Relaxed structures: amorphous Si95Y5 oxynitride with 37% N

A learned potential made each cell by melting and quenching, and DFT then relaxed it at 0 K.

A cell of the glass, with its volume free (N24O41Si37Y2), relaxed in r2SCAN+rVV10:
104
Lattice="10.6506 0 0 0 10.6506 0 0 0 10.6506" pbc="T T T"
N 6.182 4.578 0.013
N 9.05 3.867 0.141
N 9.324 0.952 0.156
Si 1.763 4.119 0.176
Si 6.041 6.301 0.335
N 0.85 2.704 0.427
N 10.268 6.695 0.364
Si 3.836 7.509 0.404
O 4.164 9.151 0.41
O 6.682 10.281 0.451
Si 8.996 7.752 0.589
Si 10.448 10.389 0.573
N 7.494 7.148 0.797
Si 7.479 3.788 0.928
N 7.017 2.147 1.138
Si 1.29 6.779 1.222
Si 5.197 10.091 1.166
O 1.121 0.292 1.347
O 1.404 5.134 1.373
O 4.658 0.932 1.463
N 9.573 9.16 1.458
N 4.977 6.752 1.65
Si 1.173 1.842 1.854
O 2.79 7.368 1.887
Si 5.685 1.967 2.212
O 2.473 2.586 2.417
O 4.888 3.352 2.407
O 7.529 4.424 2.439
O 0.527 7.363 2.596
O 5.316 9.55 2.776
Si 10.362 8.692 2.938
O 0.151 1.696 3.127
Si 3.779 6.641 3.092
Y 6.835 7.496 3.073
Si 3.501 3.522 3.252
O 3.228 5.097 3.259
N 0.82 9.691 3.811
N 5.869 1.427 3.899
Si 7.602 4.408 4.116
N 9.136 8.301 4.13
O 5.119 6.632 4.205
O 2.941 7.608 4.216
Si 5.627 10.421 4.181
Si 0.268 0.609 4.318
O 10.147 5.722 4.393
O 7.585 6.022 4.416
O 7.031 9.612 4.4
O 1.07 3.668 4.745
O 9.343 0.378 4.805
N 3.614 2.713 4.828
N 8.81 3.431 4.791
Si 1.737 8.477 4.767
N 6.055 4.098 4.889
Si 8.521 9.653 5.011
Si 10.236 4.263 5.083
Si 5.336 2.571 5.177
Si 9.768 7.06 5.202
Si 5.364 5.588 5.48
O 4.767 10.182 5.52
N 1.212 1.215 5.643
Si 2.082 2.736 5.626
O 0.597 7.641 5.558
O 3.857 5.097 5.879
O 2.361 9.399 5.939
O 8.339 9.539 6.603
O 5.858 2.065 6.695
N 8.827 6.955 6.654
Si 1.683 10.641 6.732
N 10.244 4.562 6.828
O 5.758 6.424 6.834
Y 8.507 2.444 7.05
Si 4.281 9.973 7.099
N 2.147 3.449 7.224
Si 3.334 4.709 7.332
O 7.63 4.326 7.377
Si 8.802 5.397 7.406
O 0.368 10.107 7.506
O 3.028 0.33 7.561
Si 8.228 8.255 7.603
O 4.245 8.427 7.565
O 2.66 6.065 7.863
Si 0.596 3.754 7.968
Si 5.373 7.385 8.131
O 5.413 10.602 8.066
Si 5.875 1.47 8.31
O 4.598 4.435 8.293
O 0.677 7.578 8.271
O 6.813 8.124 8.29
N 10.288 2.515 8.562
Si 0.086 9.011 8.659
N 7.429 1.455 8.945
O 9.141 8.726 8.912
O 8.95 5.864 8.957
Si 1.638 6.513 8.987
O 4.948 2.261 9.404
N 0.833 4.888 9.41
Si 4.83 3.847 9.791
N 5.002 6.928 9.752
O 0.588 9.62 10.034
Si 9.995 2.452 10.226
Si 9.82 5.283 10.175
N 2.255 7.117 10.394
O 3.347 4.026 10.524
Si 7.56 0.979 10.584

A cell of the glass, with its volume free (N24O41Si37Y2), relaxed in r2SCAN+rVV10:
104
Lattice="10.9363 0 0 0 10.9363 0 0 0 10.9363" pbc="T T T"
Si 9.074 2.379 0.004
O 10.362 3.281 0.106
N 4.956 4.219 0.14
N 7.132 6.061 0.078
Si 6.911 9.656 0.378
N 7.66 3.249 0.528
O 2.196 6.623 0.475
Si 8.584 7.007 0.463
N 1.118 0.316 0.646
N 5.569 8.552 0.687
O 2.571 2.675 0.805
O 9.269 1.04 0.928
N 2.802 9.2 1.195
O 4.735 0.021 1.265
Si 10.599 0.41 1.622
Si 1.863 1.467 1.708
Si 2.152 7.71 1.66
Si 4.416 9.396 1.738
Si 4.957 4.183 1.83
O 7.603 9.989 1.802
O 0.539 5.004 2.057
N 8.578 7.487 2.135
Si 7.61 3.604 2.217
O 4.768 2.668 2.326
O 6.421 4.726 2.292
O 10.107 9.957 2.325
O 3.785 4.981 2.502
N 0.415 1.543 2.7
O 8.971 4.289 2.736
O 3.383 7.4 2.659
Si 8.73 9.162 2.651
O 2.94 0.93 2.836
O 0.922 7.722 2.78
Si 10.47 4.626 3.18
O 7.169 2.481 3.284
O 4.91 9.349 3.31
Si 3.863 2.047 3.524
Si 3.554 6.113 3.589
Si 8.64 6.997 3.785
O 10.187 6.191 4.037
O 2.85 3.149 4.12
Si 0.834 6.922 4.191
Si 0.001 1.953 4.322
N 8.614 8.624 4.331
N 0.172 3.679 4.424
N 2.071 5.726 4.379
O 9.408 1.416 4.475
O 7.591 6.049 4.544
N 4.858 6.744 4.462
O 4.98 1.677 4.638
Si 6.241 2.715 4.622
Si 4.581 8.492 4.661
O 5.656 4.222 4.765
Si 1.79 4.108 4.874
O 3.003 8.782 5.039
Si 6.074 5.754 5.118
O 0.918 1.503 5.629
O 0.822 7.639 5.628
N 7.423 10.812 5.601
Si 8.319 1.309 5.702
O 7.274 2.542 5.826
Si 8.506 9.494 5.853
N 5.46 8.744 6.102
O 10.049 9.858 6.218
Si 2.199 8.249 6.376
O 1.997 3.771 6.455
N 5.945 6.04 6.775
Si 6.255 10.142 6.809
O 9.218 1.48 6.988
Si 1.509 2.293 6.966
Si 4.963 7.459 7.196
N 3.29 7.328 7.298
O 1.483 9.385 7.308
N 7.684 9.144 7.389
N 5.202 0.125 7.641
O 2.696 1.417 7.595
Si 10.854 9.683 7.624
O 0.351 2.572 8.087
Si 10.06 1.524 8.315
Si 6.704 5.881 8.26
Si 3.887 0.697 8.431
O 8.151 6.608 8.351
O 10.789 0.093 8.527
N 10.087 8.446 8.523
Si 8.416 8.223 8.593
O 6.726 4.422 8.985
O 1.019 6.453 9.032
N 5.516 7.061 8.97
Y 3.109 6.319 9.344
O 8.951 1.868 9.419
O 2.689 4.181 9.664
Si 0.099 7.624 9.687
N 4.428 1.836 9.775
N 3.421 10.507 9.788
O 1.077 8.871 10.206
N 7.772 8.421 10.336
O 6.404 10.873 10.381
Si 3.643 3.154 10.489
Si 6.208 7.435 10.505
Si 4.802 0.368 10.61
Si 6.651 4.411 10.63
N 10.091 6.762 10.791
Si 2.087 10.023 10.792
Y 0.684 4.906 10.861

A cell of the glass, with its volume free (N24O41Si37Y2), relaxed in r2SCAN+rVV10:
104
Lattice="11.1038 0 0 0 11.1038 0 0 0 11.1038" pbc="T T T"
Si 8.124 1.934 0.019
O 9.562 1.198 0.331
Si 1.228 10.962 0.314
N 0.908 9.297 0.414
O 9.753 7.712 0.517
O 2.929 10.607 0.515
N 3.356 7.714 0.825
N 3.532 2.298 0.944
O 7.44 5.209 1.053
Si 2.557 6.257 1.052
O 0.965 6.691 1.342
Si 0.052 8.043 1.262
O 0.756 0.892 1.491
O 7.409 2.086 1.456
Si 10.28 1.04 1.769
N 3.263 5.065 2.209
Si 3.466 3.231 2.303
O 9.945 10.745 2.451
Si 7.298 5.309 2.613
O 9.692 2.194 2.787
Si 8.043 2.359 2.918
O 5.842 5.91 2.934
N 10.79 8.331 2.947
O 8.454 6.269 3.215
O 7.627 3.861 3.297
Si 4.266 5.987 3.273
O 2.297 2.556 3.463
N 4.732 3.115 3.561
O 3.676 7.457 3.626
O 0.286 5.536 3.681
Si 10.123 9.727 3.684
N 7.237 1.278 4.002
Si 0.11 7.067 4.024
O 8.57 9.749 4.188
Si 5.776 2.044 4.485
Si 3.012 1.79 4.802
O 4.189 5.488 4.846
Si 8.422 6.604 4.794
Y 0.586 3.802 4.85
O 1.388 7.683 4.915
O 3.566 9.593 4.872
Si 7.753 10.976 4.902
N 4.522 0.941 4.989
O 7.125 7.556 4.955
Si 3.01 8.055 4.976
O 11.037 10.179 4.991
Si 4.517 3.957 5.111
O 1.849 0.753 5.248
O 9.94 7.18 5.161
N 6.381 10.135 5.548
O 8.088 5.282 5.65
N 6.017 3.324 5.675
Si 4.681 10.48 5.699
O 10.201 2.617 5.8
N 3.106 3.251 5.844
O 8.831 0.393 5.989
Si 6.908 8.613 6.148
Si 0.906 10.859 6.122
Si 6.925 4.525 6.505
O 0.358 5.167 6.487
N 3.345 7.661 6.636
Si 9.8 1.432 6.799
O 8.335 8.55 6.902
O 1.577 9.572 6.942
N 5.666 5.467 7.153
Y 0.237 7.468 7.182
O 5.854 8.091 7.231
Si 4.753 6.909 7.322
N 0.203 0.694 7.384
N 4.225 10.212 7.394
Si 3.069 3.019 7.57
Si 3.001 9.049 7.72
N 3.065 1.362 7.841
O 7.7 4.107 7.843
O 6.008 1.045 7.895
Si 0.596 4.661 8.044
N 8.824 1.823 8.154
N 1.478 3.201 8.159
Si 4.485 0.538 8.308
O 8.067 10.483 8.379
Si 1.418 1.451 8.478
O 4.253 3.626 8.492
Si 8.561 8.974 8.469
Si 7.483 0.832 8.609
O 10.248 4.203 8.602
N 1.236 6.12 8.601
Si 8.871 3.419 8.71
Si 5.106 4.982 8.745
N 4.167 6.376 8.83
N 10.034 8.198 8.843
N 2.644 8.499 9.329
Si 2.604 6.597 9.445
O 7.764 8.357 9.782
O 4.462 0.585 9.928
O 6.122 4.856 9.971
O 8.637 5.962 9.983
N 1.645 0.885 10.091
Si 9.145 7.494 10.141
O 7.219 0.995 10.197
N 8.364 3.411 10.345
Si 7.606 4.902 10.615
O 2.559 5.524 10.708
Si 3.316 1.11 10.957
Si 2.628 8.89 11.076

A cell of the glass, with its volume free (N24O41Si37Y2), relaxed in r2SCAN+rVV10:
104
Lattice="10.8332 0 0 0 10.8332 0 0 0 10.8332" pbc="T T T"
N 4.572 5.321 0.127
Si 3.088 9.504 0.082
N 4.24 10.783 0.08
O 8.603 0.99 0.259
N 7.3 4.649 0.296
O 2.489 2.917 0.426
O 10.295 4.988 0.53
Si 9.745 2.072 0.698
Si 5.589 0.801 0.772
Si 0.562 8.473 0.828
Si 7.045 7.231 0.894
N 5.499 2.536 0.991
Si 8.738 4.853 1.047
O 6.937 8.841 1.179
N 1.793 9.666 1.238
N 0.311 1.369 1.337
N 8.566 6.636 1.359
Si 1.562 2.546 1.661
Si 4.661 5.808 1.77
N 9.044 3.25 1.877
O 6.007 6.672 2.027
O 6.406 0.214 2.053
O 3.497 6.836 2.208
Si 1.205 0.204 2.262
N 0.03 8.061 2.399
O 0.969 3.848 2.453
Si 9.277 7.518 2.597
Si 6.868 9.529 2.646
Si 5.409 2.924 2.658
N 2.247 1.449 2.824
N 4.811 4.514 2.853
O 8.342 8.766 3.214
Si 8.532 2.691 3.405
O 6.839 2.891 3.541
O 9.048 1.15 3.649
O 4.599 1.876 3.566
O 1.641 6.069 3.689
Si 2.938 7.005 3.699
N 0.463 10.443 3.724
O 9.22 6.433 3.833
Si 1.338 4.499 3.882
Si 0.731 8.748 3.86
O 2.364 8.48 3.981
N 5.982 9.124 3.989
Si 3.093 2.103 4.142
O 2.675 3.695 4.312
Si 4.938 5.022 4.492
Si 10.248 0.63 4.691
O 4.037 6.351 4.748
O 6.568 5.385 4.863
N 8.587 3.472 4.951
N 0.179 4.73 5.09
Si 10.212 6.259 5.174
Y 7.447 7.403 5.167
N -0.001 7.937 5.203
O 10.803 2.068 5.324
Si 6.883 3.702 5.321
O 5.121 3.68 5.364
Si 5.643 9.736 5.474
O 2.925 1.685 5.67
Si 10.076 3.475 5.836
O 4.278 10.429 5.897
N 9.728 10.482 5.955
O 6.876 10.608 6.109
N 9.05 6.184 6.349
O 5.577 8.248 6.384
Si 10.164 8.881 6.475
Si 3.342 0.61 6.779
O 6.885 3.081 6.833
O 8.521 8.642 6.823
Si 8.263 10.349 6.927
O 1.948 10.625 7.036
O 2.982 8.296 7.339
N 9.986 3.869 7.543
Si 4.561 8.186 7.674
Si 9.149 5.444 7.825
N 0.263 8.718 7.929
Si 1.862 9.321 7.965
N 4.09 1.136 8.219
O 1.391 2.339 8.299
Si 6.983 3.582 8.347
O 7.629 5.058 8.315
O 4.645 6.774 8.484
N 8.422 10.766 8.468
O 5.093 9.426 8.602
Si 0.184 3.254 8.781
N 9.911 6.396 9.052
Si 4.839 0.062 9.244
O 7.806 2.505 9.17
O 5.537 3.645 9.202
Y 3.119 3.055 9.278
O 1.093 4.592 9.371
Si 10.571 7.958 9.377
O 2.313 9.673 9.478
Si 7.953 0.957 9.593
O 6.301 0.622 10.035
O 10.217 2.737 10.101
Si 4.823 6.851 10.102
Si 0.239 5.739 10.182
O 6.405 7.187 10.245
N 0.98 7.24 10.504
O 10.176 9.011 10.617
Si 5.848 4.025 10.822
O 3.892 8.05 10.753

A cell of the glass, with its volume free (N24O41Si37Y2), relaxed in r2SCAN+rVV10:
104
Lattice="11.1176 0 0 0 11.1176 0 0 0 11.1176" pbc="T T T"
Si 3.056 4.545 0.193
O 6.466 11.077 0.318
N 9.964 7.527 0.364
Si 4.209 7.151 0.614
O 3.383 1.394 0.794
Si 8.427 3.839 0.842
N 1.635 5.019 0.855
N 7.659 8.747 1.152
O 9.862 3.193 1.285
Si 5.941 8.585 1.266
O 4.116 3.875 1.352
O 2.804 7.458 1.381
N 5.443 7.043 1.82
Si 6.365 0.204 1.921
Si 4.13 2.334 1.914
Si 1.805 6.268 1.875
Si 10.155 7.284 2.071
N 5.735 1.766 2.224
O 9.324 5.936 2.318
N 7.602 4.064 2.368
N 5.525 9.875 2.443
O 0.549 7.038 2.528
O 0.891 2.675 2.645
Si 10.426 2.857 2.759
Si 8.151 9.28 2.751
N 7.874 11.015 2.772
Si 6.506 2.996 3.166
O 3.341 2.242 3.306
N 9.507 8.359 3.287
O 9.884 1.463 3.408
Si 8.676 4.989 3.419
O 2.564 5.782 3.353
Y 4.868 5.869 3.594
O 9.888 3.977 3.846
Si 1.894 2.548 3.909
O 5.408 3.892 3.861
Si 8.458 0.972 3.953
Si 5.712 9.213 3.987
N 7.275 8.699 4.211
O 7.394 2.153 4.259
O 4.467 8.109 4.274
O 2.507 10.037 4.505
N 8.122 6.004 4.732
Si 8.666 7.753 4.784
Si 2.044 5.409 4.858
N 1.534 3.856 4.975
N 1.518 1.471 5.102
Si 3.645 9.168 5.23
O 5.058 10.13 5.292
Si 1.542 11.005 5.396
O 8.594 0.362 5.487
N 11.114 10.399 5.643
O 3.521 5.811 5.654
O 1.264 6.527 5.786
Si 10.037 0.501 6.318
Si 0.854 2.876 6.303
O 6.382 4.374 6.285
Si 7.608 5.444 6.333
O 10.499 2.022 6.352
N 9.347 8.134 6.401
N 3.085 8.443 6.616
Si 2.632 6.792 6.684
Si 10.533 9.32 6.876
Y 6.234 0.046 7.008
O 2.468 10.947 7.005
O 8.865 4.895 7.148
O 7.128 6.84 7.053
N 4.767 2.042 7.241
O 0.226 4.122 7.235
O 1.994 2.474 7.406
Si 5.572 3.579 7.53
Si 3.206 1.504 7.686
Si 8.074 7.96 7.796
O 0.728 8.859 7.759
Si 2.258 9.404 7.793
N 9.891 10.733 7.764
N 7.526 9.527 7.917
Si 10.047 4.361 8.122
O 4.73 4.796 8.203
O 2.673 6.308 8.2
O 6.837 3.361 8.53
O 4.895 7.556 8.683
Si 8.545 10.559 8.797
O 9.419 3.038 8.888
N 7.546 0.873 9.028
Si 4.146 6.104 8.952
N 5.256 10.474 8.951
O 2.954 0.985 9.213
O 10.391 5.517 9.231
O 2.936 9.223 9.212
Si 7.941 2.548 9.355
N 8.494 7.501 9.453
Si 4.585 9.015 9.452
Si 6.057 0.452 9.949
O 5.218 1.831 10.164
O 3.018 3.374 10.172
Si 9.45 6.302 10.288
O 9.025 10.035 10.274
Si 3.603 1.889 10.377
N 3.985 5.867 10.618
Si 8.713 8.558 10.875
O 7.751 2.743 10.966
O 8.565 5.16 11.035
N 4.867 8.611 11.061

A cell of the glass, with its volume free (N24O41Si37Y2), relaxed in r2SCAN+rVV10:
104
Lattice="10.9956 0 0 0 10.9956 0 0 0 10.9956" pbc="T T T"
N 0.12 4.611 0.03
O 7.108 0.514 0.184
N 6.341 6.735 0.198
N 9.29 2.297 0.337
O 9.183 6.559 0.422
O 0.839 9.025 0.413
O 5.423 9.413 0.367
N 9.572 10.491 0.425
O 4.968 3.161 0.541
Si 10.793 6.198 0.496
N 3.491 7.589 0.482
O 1.25 0.476 0.602
O 7.548 4.417 0.889
Si 7.68 6.161 0.878
Si 6.039 3.678 1.534
Si 8.534 3.126 1.598
O 7.542 9.022 1.683
Si 8.901 9.894 1.916
O 0.263 6.493 2.019
Si 5.982 9.249 1.995
Si 1.571 0.98 2.079
O 3.228 1.132 2.087
N 7.069 2.464 2.224
Si 3.582 7.852 2.226
O 0.829 2.38 2.275
O 3.453 9.517 2.29
O 5.503 4.898 2.453
N 5.3 7.814 2.648
N 9.586 3.916 2.665
N 5.724 10.822 2.71
O 8.429 0.201 2.763
N 7.737 6.301 2.752
O 9.65 8.73 2.822
Si 4.019 10.916 2.909
Si 1.419 5.918 3.048
Si 7.019 0.98 3.164
Si 5.907 6.299 3.183
N 2.733 6.832 3.151
O 1.12 10.884 3.17
Si 0.121 3.327 3.416
Si 8.799 7.568 3.606
Si 8.778 5.026 3.675
N 1.093 4.563 3.859
O 3.469 0.001 4.427
N 9.633 6.299 4.397
O 10.595 2.344 4.622
Si 1.89 10.55 4.578
O 7.854 4.15 4.664
O 5.489 5.982 4.712
O 7.796 8.2 4.708
N 7.043 1.366 4.786
O 1.774 8.974 4.823
Si 7.283 2.857 5.481
O 1.278 0.542 5.66
Si 10.863 1.325 5.874
Si 10.214 6.344 6.022
O 9.695 0.234 6.052
Si 5.817 5.302 6.149
O 0.682 6.961 6.083
N 5.927 3.606 6.233
Si 1.785 8.121 6.213
Si 7.677 7.687 6.314
O 10.138 4.789 6.507
Y 7.704 0.05 6.623
O 7.104 6.179 6.584
N 3.22 7.489 6.712
O 8.217 2.458 6.839
O 9.236 7.433 6.775
N 6.751 8.916 6.904
N 0.213 2.211 7.313
O 1.391 9.3 7.288
O 4.767 5.421 7.415
O 5.73 1.205 7.481
Si 5.602 2.858 7.733
Si 10.772 3.86 7.7
Si 4.093 6.813 7.828
N 4.241 10.113 7.756
Si 5.593 9.114 8.081
Si 2.583 9.913 8.193
Si 4.223 0.794 8.276
O 0.926 4.837 8.311
N 2.471 0.638 8.423
O 4.122 2.627 8.382
Si 8.277 2.701 8.477
Si 0.923 1.332 8.676
O 6.769 3.231 8.834
N 9.568 3.643 8.948
N 4.969 7.712 8.967
O 8.476 1.132 9.073
O 6.521 9.987 9.156
O 0.125 10.959 9.329
O 2.539 9.045 9.546
N 0.932 2.468 9.903
Si 1.353 5.158 9.859
O 4.694 0.694 9.966
O 2.88 4.754 10.087
N 0.967 6.781 10.326
Si 10.495 3.193 10.382
Si 5.909 10.73 10.436
Y 3.202 2.674 10.473
Si 8.65 0.815 10.71
Si 5.036 7.565 10.688
Si 1.992 8.076 10.7
Si 0.225 10.432 10.882
